Relaxed structures: Fm-3m Pd(111) on Pbcm PbO(100)

4 cells of Pd(111) on 1 of PbO(100), with [1-21] along [001]; the film is strained by −0.2% and −1.0% in the plane and +0.8% along its normal. The learned potential PET-MAD placed the film on the substrate, for up to three pairs of terminations. DFT then relaxed up to 6 Å on each side of the interface, with the rest of the substrate held and the rest of the film rigid, and the same atoms of each slab alone.

The interface (O16Pb16Pd24), relaxed in r2SCAN+rVV10:
56
Lattice="4.724 0 0 0 5.5022 0 0 0 48" pbc="T T F"
Pb 3.555 2.788 6.881
Pb 1.193 5.42 6.879
O 1.194 3.232 7.444
O 3.555 4.978 7.443
O 1.192 0.485 9.034
O 3.557 2.225 9.037
Pb 3.558 0.038 9.598
Pb 1.196 2.67 9.602
Pb 3.543 2.809 12.81
Pb 1.181 5.444 12.81
O 1.181 3.254 13.38
O 3.543 4.999 13.38
O 1.181 0.503 14.972
O 3.543 2.248 14.972
Pb 3.543 0.058 15.542
Pb 1.181 2.693 15.542
Pb 3.543 2.809 18.725
Pb 1.181 5.444 18.725
O 1.181 3.254 19.295
O 3.543 4.999 19.295
O 1.181 0.503 20.887
O 3.543 2.248 20.887
Pb 3.543 0.058 21.457
Pb 1.181 2.693 21.457
Pb 3.547 2.857 24.634
Pb 1.185 5.472 24.634
O 1.128 3.297 25.236
O 3.49 5.034 25.233
O 1.101 0.542 26.762
O 3.464 2.285 26.762
Pb 3.583 0.13 27.388
Pb 1.222 2.696 27.389
Pd 0.562 0.727 29.848
Pd 2.925 2.084 29.849
Pd 0.571 3.484 29.865
Pd 2.933 4.829 29.863
Pd 2.183 0.719 32.138
Pd 4.545 2.089 32.138
Pd 2.194 3.469 32.131
Pd 4.556 4.842 32.131
Pd 3.777 0.714 34.379
Pd 1.415 2.093 34.379
Pd 3.776 3.467 34.379
Pd 1.415 4.842 34.378
Pd 0.624 0.715 36.624
Pd 2.986 2.09 36.624
Pd 0.624 3.466 36.624
Pd 2.986 4.841 36.624
Pd 2.203 0.711 38.866
Pd 4.565 2.087 38.866
Pd 2.203 3.463 38.866
Pd 4.565 4.838 38.866
Pd 3.782 0.714 41.136
Pd 1.42 2.09 41.136
Pd 3.782 3.465 41.136
Pd 1.42 4.841 41.136

The strained slab of Fm-3m Pd(111) alone (Pd24), relaxed in r2SCAN+rVV10:
24
Lattice="4.724 0 0 0 5.5022 0 0 0 25.6" pbc="T T F"
Pd 0.628 0.712 7.169
Pd 2.992 2.089 7.172
Pd 0.631 3.463 7.171
Pd 2.992 4.838 7.169
Pd 2.205 0.718 9.44
Pd 4.569 2.093 9.441
Pd 2.207 3.47 9.44
Pd 4.567 4.845 9.44
Pd 3.788 0.717 11.679
Pd 1.427 2.092 11.68
Pd 3.788 3.467 11.679
Pd 1.425 4.842 11.679
Pd 0.651 0.711 13.919
Pd 3.013 2.087 13.919
Pd 0.651 3.462 13.919
Pd 3.013 4.838 13.919
Pd 2.23 0.708 16.162
Pd 4.592 2.083 16.162
Pd 2.23 3.459 16.162
Pd 4.592 4.834 16.162
Pd 3.808 0.71 18.431
Pd 1.446 2.086 18.431
Pd 3.808 3.461 18.431
Pd 1.446 4.837 18.431
